Relaxed structures: F-43m InP(110) on P63/mmc SrIn2P2(10-10)

3 cells of InP(110) on 1 of SrIn2P2(10-10), with [1-10] along [1-210]; the film is strained by +1.3% and −1.3% in the plane and −0.2% along its normal. The learned potential PET-MAD placed the film on the substrate, for up to three pairs of terminations. DFT then relaxed up to 6 Å on each side of the interface, with the rest of the substrate held and the rest of the film rigid, and the same atoms of each slab alone.

The interface (61 In, 61 P and 14 Sr atoms), relaxed in r2SCAN+rVV10:
136
Lattice="4.1076 0 0 0 17.8801 0 0 0 61.44" pbc="T T F"
In 4.106 12.035 6.891
In 0.003 14.798 6.874
P 2.053 10.722 7.542
P 2.055 16.114 7.526
Sr 4.106 0.213 8.77
Sr 4.107 8.73 8.771
P 2.052 1.941 9.907
P 2.054 7.002 9.903
In 2.051 12.015 9.963
In 2.054 14.823 9.955
In 4.105 3.091 11.023
In 0 5.859 11.02
P 4.105 10.882 11.092
P 0 15.947 11.091
Sr 2.053 0.072 12.288
Sr 2.051 8.865 12.285
P 0 1.946 13.478
P 0 6.994 13.478
In 0 12.021 13.478
In 0 14.8 13.478
In 2.054 3.081 14.664
In 2.054 5.859 14.664
P 2.054 10.886 14.664
P 2.054 15.934 14.664
Sr 0 0 15.849
Sr 0 8.94 15.849
P 2.054 1.946 17.035
P 2.054 6.994 17.035
In 2.054 12.021 17.035
In 2.054 14.8 17.035
In 0 3.081 18.221
In 0 5.859 18.221
P 0 10.886 18.221
P 0 15.934 18.221
Sr 2.054 0 19.407
Sr 2.054 8.94 19.407
P 0 1.946 20.592
P 0 6.994 20.592
In 0 12.021 20.592
In 0 14.8 20.592
In 2.054 3.081 21.778
In 2.054 5.859 21.778
P 2.054 10.886 21.778
P 2.054 15.934 21.778
Sr 0 0 22.964
Sr 0 8.94 22.964
P 2.054 1.946 24.15
P 2.054 6.994 24.15
In 2.054 12.021 24.15
In 2.054 14.8 24.15
In 0 3.081 25.335
In 0 5.859 25.335
P 0 10.886 25.335
P 0 15.934 25.335
Sr 2.054 9.104 26.533
Sr 2.054 17.672 26.653
P 0.001 7.157 27.681
In 0 14.668 27.705
P 0 1.843 27.797
In 0.001 11.912 27.841
In 2.054 3.412 28.137
In 2.055 6.124 28.771
P 2.054 15.716 28.887
P 2.054 10.808 28.995
Sr 0.001 9.182 30.307
In 0.001 2.592 30.499
Sr 0.001 16.865 30.598
P 2.055 1.213 31.303
P 2.055 6.692 31.372
In 0.002 5.145 31.642
P 0.002 9.718 33.356
P 0.002 15.664 33.439
In 2.056 2.292 33.617
In 2.056 8.246 33.635
P 0.002 3.78 33.805
In 2.056 14.367 34.018
In 0.003 11.015 35.532
P 2.056 0.704 35.631
In 0.002 17.091 35.614
P 2.056 6.723 35.691
P 2.056 12.531 35.694
In 0.002 5.253 35.816
In 2.056 2.162 37.735
P 0.003 9.675 37.725
P 0.003 15.603 37.713
P 0.003 3.659 37.79
In 2.056 8.181 37.77
In 2.057 14.089 37.761
P 2.057 0.7 39.827
In 0.001 5.158 39.827
P 2.057 6.66 39.827
In 0.001 11.118 39.827
P 2.057 12.62 39.827
In 0.001 17.078 39.827
In 2.055 2.178 41.904
P 0.003 3.679 41.904
In 2.055 8.138 41.904
P 0.003 9.639 41.904
In 2.055 14.098 41.904
P 0.003 15.6 41.904
P 2.057 0.7 43.982
In 0.001 5.158 43.981
P 2.057 6.66 43.982
In 0.001 11.118 43.981
P 2.057 12.62 43.982
In 0.001 17.078 43.981
In 2.055 2.178 46.059
P 0.003 3.679 46.059
In 2.055 8.138 46.059
P 0.003 9.639 46.059
In 2.055 14.098 46.059
P 0.003 15.6 46.059
P 2.057 0.7 48.136
In 0.001 5.158 48.136
P 2.057 6.66 48.136
In 0.001 11.118 48.136
P 2.057 12.62 48.136
In 0.001 17.078 48.136
In 2.061 2.202 50.174
P 0.008 3.712 50.238
In 2.061 8.162 50.174
P 0.008 9.672 50.238
In 2.061 14.122 50.174
P 0.008 15.632 50.238
P 2.067 0.707 52.264
P 2.067 6.667 52.264
P 2.067 12.627 52.264
In 0.014 5.176 52.367
In 0.014 11.136 52.367
In 0.014 17.096 52.367
In 2.062 2.599 53.91
In 2.062 8.559 53.91
In 2.062 14.52 53.91
P 0.011 3.853 54.577
P 0.011 9.813 54.577
P 0.011 15.773 54.577

The strained slab of F-43m InP(110) alone (33 In and 33 P atoms), relaxed in r2SCAN+rVV10:
66
Lattice="4.1076 0 0 0 17.8801 0 0 0 34.56" pbc="T T F"
P 0.001 3.861 6.669
P 0.001 9.822 6.668
P 0.001 15.782 6.669
In 2.055 2.604 7.344
In 2.054 8.564 7.343
In 2.054 14.524 7.344
In 0.001 5.163 8.879
In 0.001 11.123 8.879
In 0.001 17.083 8.879
P 2.055 0.704 8.994
P 2.055 6.665 8.994
P 2.055 12.624 8.994
P 4.107 3.712 11.023
P 4.107 9.672 11.023
P 4.107 15.633 11.023
In 2.053 2.202 11.079
In 2.053 8.162 11.079
In 2.053 14.122 11.079
P 2.05 0.701 13.127
In 4.103 5.16 13.127
P 2.05 6.661 13.127
In 4.103 11.12 13.127
P 2.05 12.622 13.127
In 4.103 17.08 13.127
In 2.049 2.18 15.204
P 4.104 3.681 15.204
In 2.049 8.14 15.204
P 4.104 9.641 15.204
In 2.049 14.1 15.204
P 4.104 15.601 15.204
P 2.05 0.701 17.282
In 4.103 5.16 17.281
P 2.05 6.661 17.282
In 4.103 11.12 17.281
P 2.05 12.622 17.282
In 4.103 17.08 17.281
In 2.049 2.18 19.359
P 4.104 3.681 19.359
In 2.049 8.14 19.359
P 4.104 9.641 19.359
In 2.049 14.1 19.359
P 4.104 15.601 19.359
P 2.05 0.701 21.437
In 4.103 5.16 21.436
P 2.05 6.661 21.437
In 4.103 11.12 21.436
P 2.05 12.622 21.437
In 4.103 17.08 21.436
In 2.054 2.204 23.475
P 0.002 3.714 23.538
In 2.054 8.164 23.475
P 0.002 9.674 23.538
In 2.054 14.124 23.475
P 0.002 15.634 23.538
P 2.061 0.709 25.564
P 2.061 6.669 25.564
P 2.061 12.629 25.564
In 0.008 5.178 25.667
In 0.008 11.137 25.667
In 0.008 17.098 25.667
In 2.056 2.601 27.21
In 2.056 8.561 27.21
In 2.056 14.521 27.21
P 0.004 3.855 27.877
P 0.004 9.815 27.877
P 0.004 15.775 27.877
